Relaxed crystal structures

NbMoO4 (Pca21), relaxed in r2SCAN+U:
{"group": "Pca2_1", "cell": {"a": 5.818, "b": 9.566, "c": 5.183}, "sites": [["Mo", "4a", 0.8989, 0.8825, 0.25], ["Nb", "4a", 0.9205, 0.3699, 0.2525], ["O", "4a", 0.1389, 0.0066, 0.4189], ["O", "4a", 0.1212, 0.5085, 0.4172], ["O", "4a", 0.1427, 0.7246, 0.0702], ["O", "4a", 0.1227, 0.2501, 0.1008]]}

SnMoO4 (Pmn21), relaxed in r2SCAN+U:
{"group": "Pmn2_1", "cell": {"a": 3.201, "b": 9.412, "c": 4.715}, "sites": [["Mo", "2a", 0, 0.8784, 0], ["Sn", "2a", 0, 0.373, -0.0017], ["O", "2a", 0, 0.0264, 0.2973], ["O", "2a", 0, 0.7272, 0.6955], ["O", "2a", 0, 0.5261, 0.3091], ["O", "2a", 0, 0.2195, 0.6903]]}

KMo3O8 (C2/c), relaxed in r2SCAN+U:
{"group": "C2/c", "cell": {"a": 10.059, "b": 5.748, "c": 14.357, "beta": 89.49}, "sites": [["K", "4e", 0, 0.9454, 0.25], ["Mo", "4a", 0, 0, 0], ["Mo", "8f", 0.3318, 0.9831, 0.1251], ["O", "8f", 0.1643, -0.0356, 0.0861], ["O", "8f", 0.9179, 0.2163, 0.1025], ["O", "8f", 0.9142, 0.7182, 0.0689], ["O", "8f", 0.3313, 0.0373, 0.2432]]}

Sr3LaMo3O12 (P-1), relaxed in r2SCAN+U:
{"group": "P-1", "cell": {"a": 5.659, "b": 9.791, "c": 9.495, "alpha": 110.01, "beta": 89.99, "gamma": 90.04}, "sites": [["Mo", "2i", 0.746, 0.7485, -0.0007], ["Mo", "2i", 0.7466, 0.1734, 0.266], ["Mo", "2i", 0.2549, 0.6705, 0.2684], ["La", "2i", 0.248, 0.9539, 0.129], ["Sr", "2i", 0.7529, 0.4643, 0.1303], ["Sr", "2i", 0.7503, 0.8824, 0.4096], ["Sr", "2i", 0.2488, 0.3907, 0.4089], ["O", "2i", 0.6803, 0.9669, 0.1197], ["O", "2i", 0.202, 0.4686, 0.1309], ["O", "2i", 0.5115, 0.6804, 0.1283], ["O", "2i", 0.0181, 0.1639, 0.1194], ["O", "2i", 0.0411, 0.7345, 0.1246], ["O", "2i", 0.556, 0.2289, 0.1186], ["O", "2i", 0.8117, 0.3641, 0.3621], ["O", "2i", 0.3057, 0.869, 0.3641], ["O", "2i", 0.4714, 0.1534, 0.3585], ["O", "2i", 0.9839, 0.6541, 0.3679], ["O", "2i", 0.9584, 0.0886, 0.3573], ["O", "2i", 0.4685, 0.6011, 0.3718]]}

Ba3LaMo3O12 (P-1), relaxed in r2SCAN+U:
{"group": "P-1", "cell": {"a": 5.759, "b": 9.876, "c": 9.891, "alpha": 70.01, "beta": 89.22, "gamma": 89.74}, "sites": [["Ba", "2i", 0.246, 0.0367, 0.1275], ["Ba", "2i", 0.247, 0.6162, 0.3994], ["Ba", "2i", 0.25, 0.8836, 0.6018], ["La", "2i", 0.2382, 0.4498, 0.8741], ["Mo", "2i", 0.2407, 0.3287, 0.256], ["Mo", "2i", 0.2525, 0.7499, 0.9983], ["Mo", "2i", 0.2579, 0.175, 0.7342], ["O", "2i", 0.0094, 0.3831, 0.3554], ["O", "2i", 0.0095, 0.7227, 0.8552], ["O", "2i", 0.0181, 0.124, 0.642], ["O", "2i", 0.0263, 0.2179, 0.8773], ["O", "2i", 0.1937, 0.5302, 0.0985], ["O", "2i", 0.243, 0.37, 0.636], ["O", "2i", 0.2703, 0.1405, 0.3633], ["O", "2i", 0.2709, 0.9743, 0.8758], ["O", "2i", 0.4604, 0.308, 0.1036], ["O", "2i", 0.489, 0.4006, 0.3261], ["O", "2i", 0.495, 0.1337, 0.6315], ["O", "2i", 0.4985, 0.2311, 0.8583]]}

Sr3LaMo3O12 (P-1), relaxed in r2SCAN+U:
{"group": "P-1", "cell": {"a": 5.657, "b": 9.799, "c": 9.503, "alpha": 110.26, "beta": 89.96, "gamma": 89.96}, "sites": [["Mo", "1a", 0, 0, 0], ["Mo", "1e", 0.5, 0.5, 0], ["Mo", "2i", 0.9956, 0.4247, 0.2673], ["Mo", "2i", 0.5048, 0.9209, 0.267], ["La", "2i", 0.5002, 0.2104, 0.1279], ["Sr", "2i", 0.0007, 0.7096, 0.1309], ["Sr", "2i", -0.0002, 0.136, 0.4071], ["Sr", "2i", 0.5006, 0.6365, 0.411], ["O", "2i", 0.9309, 0.2174, 0.1245], ["O", "2i", 0.4456, 0.7215, 0.1185], ["O", "2i", 0.7641, 0.9246, 0.124], ["O", "2i", 0.2639, 0.4228, 0.1245], ["O", "2i", 0.3038, 0.9873, 0.1198], ["O", "2i", 0.7863, 0.4814, 0.1297], ["O", "2i", 0.0582, 0.6161, 0.3673], ["O", "2i", 0.5595, 0.1173, 0.3618], ["O", "2i", 0.7263, 0.4023, 0.3665], ["O", "2i", 0.2298, 0.9044, 0.3609], ["O", "2i", 0.2129, 0.3409, 0.3587], ["O", "2i", 0.7122, 0.8454, 0.3663]]}

Sr3LaMo3O12 (P-1), relaxed in HSE06:
{"group": "P-1", "cell": {"a": 5.622, "b": 9.74, "c": 9.507, "alpha": 110.1, "beta": 89.91, "gamma": 89.96}, "sites": [["Mo", "1a", 0, 0, 0], ["Mo", "1e", 0.5, 0.5, 0], ["Mo", "2i", 0.9945, 0.4237, 0.2644], ["Mo", "2i", 0.5048, 0.9204, 0.2648], ["La", "2i", 0.4992, 0.2106, 0.1271], ["Sr", "2i", 0.0006, 0.7095, 0.1313], ["Sr", "2i", 1.0002, 0.1367, 0.4071], ["Sr", "2i", 0.5003, 0.6364, 0.4118], ["O", "2i", 0.9334, 0.2158, 0.1228], ["O", "2i", 0.449, 0.7197, 0.1177], ["O", "2i", 0.7643, 0.9257, 0.1223], ["O", "2i", 0.261, 0.4249, 0.1216], ["O", "2i", 0.3008, 0.9858, 0.1184], ["O", "2i", 0.7787, 0.4799, 0.1297], ["O", "2i", 0.0563, 0.6143, 0.3647], ["O", "2i", 0.5593, 0.116, 0.3591], ["O", "2i", 0.7277, 0.4006, 0.3648], ["O", "2i", 0.2311, 0.9038, 0.3585], ["O", "2i", 0.2134, 0.3406, 0.355], ["O", "2i", 0.711, 0.8456, 0.3643]]}

Ba3LaMo3O12 (P-1), relaxed in r2SCAN+U:
{"group": "P-1", "cell": {"a": 5.75, "b": 9.937, "c": 9.832, "alpha": 110.05, "beta": 89.9, "gamma": 89.93}, "sites": [["Mo", "1a", 0, 0, 0], ["Mo", "1e", 0.5, 0.5, 0], ["Mo", "2i", 0.9933, 0.42, 0.2628], ["Mo", "2i", 0.5083, 0.923, 0.2606], ["La", "2i", 0.5051, 0.2082, 0.1239], ["Ba", "2i", 0.0012, 0.7069, 0.1271], ["Ba", "2i", 0.0022, 0.1325, 0.3972], ["Ba", "2i", 0.4985, 0.6328, 0.3997], ["O", "2i", 0.9411, 0.2148, 0.1227], ["O", "2i", 0.4763, 0.7235, 0.1115], ["O", "2i", 0.7562, 0.9412, 0.1246], ["O", "2i", 0.2533, 0.4364, 0.126], ["O", "2i", 0.2983, 0.9827, 0.1163], ["O", "2i", 0.7646, 0.4681, 0.1323], ["O", "2i", 0.0222, 0.6095, 0.3655], ["O", "2i", 0.5293, 0.117, 0.3547], ["O", "2i", 0.7435, 0.3836, 0.3618], ["O", "2i", 0.2515, 0.8883, 0.3523], ["O", "2i", 0.2272, 0.3488, 0.3469], ["O", "2i", 0.7242, 0.8634, 0.3614]]}

Ba3LaMo3O12 (R3c), relaxed in r2SCAN+U:
{"group": "R3c", "cell": {"a": 15.796, "c": 10.653}, "sites": [["La", "6a", 0, 0, 0.1393], ["Ba", "18b", 0.2201, 0.9389, 0.1679], ["Mo", "18b", 0.2001, 0.159, 0.3747], ["O", "18b", 0.1109, 0.1495, 0.2565], ["O", "18b", 0.252, 0.0871, 0.3161], ["O", "18b", 0.1278, 0.1253, 0.5212], ["O", "18b", 0.3081, 0.2648, 0.44]]}
